Relaxed structures: F-43m BAs(110) on F-43m ScAuSn(110)

2 cells of BAs(110) on 1 of ScAuSn(110), with [001] along [1-10]; the film is strained by −4.6% and −4.6% in the plane and +1.7% along its normal. The learned potential PET-MAD placed the film on the substrate, for up to three pairs of terminations. DFT then relaxed up to 6 Å on each side of the interface, with the rest of the substrate held and the rest of the film rigid, and the same atoms of each slab alone.

The interface (28 As, 10 Au, 28 B, 10 Sc and 10 Sn atoms), relaxed in r2SCAN+rVV10:
86
Lattice="4.5607 0 0 0 6.4499 0 0 0 60.48" pbc="T T F"
Sn 2.275 0.13 7.48
Sc 2.279 3.28 7.811
Au 4.56 4.958 7.761
Sc 0.002 0.005 9.977
Au 2.281 1.576 10.003
Sn 4.559 3.204 9.988
Sn 2.28 0 12.275
Sc 2.28 3.225 12.275
Au 0 4.837 12.275
Sc 0 0 14.555
Au 2.28 1.613 14.555
Sn 0 3.225 14.555
Sn 2.28 0 16.836
Sc 2.28 3.225 16.836
Au 0 4.837 16.836
Sc 0 0 19.116
Au 2.28 1.613 19.116
Sn 0 3.225 19.116
Sn 2.28 0 21.396
Sc 2.28 3.225 21.396
Au 0 4.837 21.396
Sc 0 0 23.677
Au 2.28 1.613 23.677
Sn 0 3.225 23.677
Sc 2.268 3.241 25.924
Sn 2.277 6.414 25.939
Au 4.555 4.834 25.973
Au 2.187 1.585 28.06
Sn 4.488 3.098 28.208
Sc 0.13 6.152 28.543
B 3.645 3.806 30.349
As 2.375 5.414 30.287
B 3.649 0.537 30.487
As 2.522 2.153 30.509
As 0.216 0.535 32.144
As 0.19 3.808 32.099
B 1.406 5.386 32.143
B 1.334 2.178 32.155
As 2.489 2.172 33.849
B 3.666 3.784 33.849
B 3.665 0.554 33.866
As 2.494 5.391 33.854
As 0.212 0.557 35.572
B 1.388 2.169 35.572
As 0.212 3.782 35.572
B 1.388 5.394 35.572
B 3.669 0.556 37.291
As 2.493 2.169 37.29
B 3.669 3.781 37.291
As 2.493 5.394 37.29
As 0.212 0.557 39.009
B 1.388 2.169 39.009
As 0.212 3.782 39.009
B 1.388 5.394 39.009
B 3.669 0.556 40.728
As 2.493 2.169 40.727
B 3.669 3.781 40.728
As 2.493 5.394 40.727
As 0.212 0.557 42.446
B 1.388 2.169 42.446
As 0.212 3.782 42.446
B 1.388 5.394 42.446
B 3.669 0.556 44.165
As 2.493 2.169 44.164
B 3.669 3.781 44.165
As 2.493 5.394 44.164
As 0.212 0.557 45.883
B 1.388 2.169 45.883
As 0.212 3.782 45.883
B 1.388 5.394 45.883
B 3.669 0.556 47.602
As 2.493 2.169 47.601
B 3.669 3.781 47.602
As 2.493 5.394 47.601
As 0.208 0.558 49.329
B 1.389 2.168 49.297
As 0.208 3.783 49.329
B 1.389 5.394 49.297
As 2.483 2.168 51.032
As 2.483 5.393 51.032
B 3.661 0.555 51.073
B 3.661 3.78 51.073
B 1.07 2.166 52.415
B 1.07 5.391 52.415
As 0.068 0.553 53.001
As 0.068 3.778 53.001

The strained slab of F-43m BAs(110) alone (28 As and 28 B atoms), relaxed in r2SCAN+rVV10:
56
Lattice="4.5607 0 0 0 6.4499 0 0 0 35.84" pbc="T T F"
As 2.338 2.094 6.49
As 2.338 5.319 6.49
B 3.343 0.481 7.081
B 3.343 3.706 7.081
B 1.388 2.094 8.435
B 1.388 5.319 8.435
As 0.208 0.482 8.469
As 0.208 3.707 8.469
B 3.669 0.482 10.205
As 2.492 2.094 10.17
B 3.669 3.707 10.205
As 2.492 5.319 10.17
As 0.219 0.482 11.905
B 1.395 2.094 11.905
As 0.219 3.707 11.905
B 1.395 5.319 11.905
B 3.675 0.482 13.624
As 2.499 2.095 13.623
B 3.675 3.707 13.624
As 2.499 5.32 13.623
As 0.219 0.482 15.342
B 1.395 2.094 15.343
As 0.219 3.707 15.342
B 1.395 5.319 15.343
B 3.675 0.482 17.061
As 2.499 2.095 17.06
B 3.675 3.707 17.061
As 2.499 5.32 17.06
As 0.219 0.482 18.779
B 1.395 2.094 18.78
As 0.219 3.707 18.779
B 1.395 5.319 18.78
B 3.675 0.482 20.498
As 2.499 2.095 20.497
B 3.675 3.707 20.498
As 2.499 5.32 20.497
As 0.219 0.482 22.216
B 1.395 2.094 22.216
As 0.219 3.707 22.216
B 1.395 5.319 22.216
B 3.675 0.482 23.935
As 2.499 2.095 23.934
B 3.675 3.707 23.935
As 2.499 5.32 23.934
B 1.395 2.094 25.63
B 1.395 5.319 25.63
As 0.215 0.483 25.662
As 0.215 3.708 25.662
B 3.668 0.48 27.406
As 2.49 2.093 27.365
B 3.668 3.705 27.406
As 2.49 5.318 27.365
B 1.077 2.091 28.748
B 1.077 5.316 28.748
As 0.075 0.479 29.334
As 0.075 3.704 29.334
